Relaxed crystal structures

Cr3Be3C (Fd-3m), relaxed in r2SCAN:
{"group": "Fd-3m", "origin": 2, "cell": {"a": 10.225}, "sites": [["Cr", "48f", 0.4274, 0.125, 0.125], ["Be", "16c", 0, 0, 0], ["Be", "32e", 0.2049, 0.2049, 0.2049], ["C", "16d", 0.5, 0.5, 0.5]]}

Cr2Al3SiC (Fd-3m), relaxed in PBEsol:
{"group": "Fd-3m", "origin": 2, "cell": {"a": 11.225}, "sites": [["Al", "48f", 0.4282, 0.125, 0.125], ["Si", "16c", 0, 0, 0], ["Cr", "32e", 0.2077, 0.2077, 0.2077], ["C", "16d", 0.5, 0.5, 0.5]]}

Ta3Cr3C (Fd-3m), relaxed in r2SCAN:
{"group": "Fd-3m", "origin": 2, "cell": {"a": 11.451}, "sites": [["Ta", "48f", 0.4327, 0.125, 0.125], ["Cr", "16c", 0, 0, 0], ["Cr", "32e", 0.2038, 0.2038, 0.2038], ["C", "16d", 0.5, 0.5, 0.5]]}
